Relaxed structures: Pm-3m TiRe(100) on Fm-3m MgO(100)

1 cell of TiRe(100) on 1 of MgO(100), with [001] along [011]; the film is strained by −4.5% and −4.5% in the plane and +4.2% along its normal. The learned potential PET-MAD placed the film on the substrate, for up to three pairs of terminations. DFT then relaxed up to 6 Å on each side of the interface, with the rest of the substrate held and the rest of the film rigid, and the same atoms of each slab alone.

The interface (9 Mg, 9 O, 4 Re and 4 Ti atoms), relaxed in r2SCAN+rVV10:
26
Lattice="2.9591 0 0 0 2.9591 0 0 0 43.2" pbc="T T F"
Mg 2.956 0 6.592
O 1.477 1.479 6.575
Mg 1.477 1.479 8.68
O 2.956 2.958 8.698
O 1.478 1.479 10.792
Mg 2.957 2.959 10.774
O 0 0 12.874
Mg 1.48 1.48 12.874
Mg 0 0 14.967
O 1.48 1.48 14.967
O 0 0 17.059
Mg 1.48 1.48 17.059
Mg 0 0 19.157
O 1.479 1.48 19.157
Mg 1.479 1.479 21.248
O 2.959 0 21.263
O 1.479 1.479 23.32
Mg 2.959 0 23.404
Re 1.48 1.479 25.553
Ti 0 2.958 27.134
Re 1.48 1.478 28.714
Ti 0 2.958 30.354
Re 1.48 1.479 31.954
Ti 0.001 0.002 33.563
Re 1.479 1.48 35.203
Ti 0.002 0.002 36.713

The strained slab of Pm-3m TiRe(100) alone (4 Re and 4 Ti atoms), relaxed in r2SCAN+rVV10:
8
Lattice="2.9591 0 0 0 2.9591 0 0 0 25.6" pbc="T T F"
Re 1.492 1.475 7.22
Ti 0.013 2.954 8.782
Re 1.493 1.475 10.368
Ti 0.014 2.954 12.005
Re 1.494 1.474 13.603
Ti 0.015 2.956 15.211
Re 1.493 1.475 16.851
Ti 0.017 2.956 18.361

The interface (9 Mg, 9 O, 4 Re and 4 Ti atoms), relaxed in r2SCAN+rVV10:
26
Lattice="2.9591 0 0 0 2.9591 0 0 0 43.2" pbc="T T F"
Mg 2.956 0 6.649
O 1.477 1.479 6.633
Mg 1.477 1.479 8.737
O 2.956 2.958 8.756
O 1.478 1.479 10.849
Mg 2.957 2.959 10.831
O 0 0 12.931
Mg 1.48 1.48 12.931
Mg 0 0 15.024
O 1.48 1.48 15.024
O 0 0 17.116
Mg 1.48 1.48 17.116
Mg 0 0 19.211
O 1.48 1.48 19.219
O 0 0 21.321
Mg 1.479 1.48 21.309
Mg 0 0 23.425
O 1.479 1.48 23.408
Ti 1.479 1.48 25.602
Re 0 0 27.045
Ti 1.479 1.48 28.725
Re 2.959 0 30.352
Ti 1.479 1.48 31.95
Re 2.957 0 33.569
Ti 1.478 1.481 35.16
Re 2.958 2.958 36.716

The strained slab of Pm-3m TiRe(100) alone (4 Re and 4 Ti atoms), relaxed in r2SCAN+rVV10:
8
Lattice="2.9591 0 0 0 2.9591 0 0 0 25.6" pbc="T T F"
Ti 1.491 1.483 7.206
Re 0.009 0.002 8.691
Ti 1.488 1.481 10.367
Re 0.008 0.001 11.997
Ti 1.488 1.481 13.596
Re 0.007 0.001 15.215
Ti 1.487 1.482 16.806
Re 0.008 0 18.362
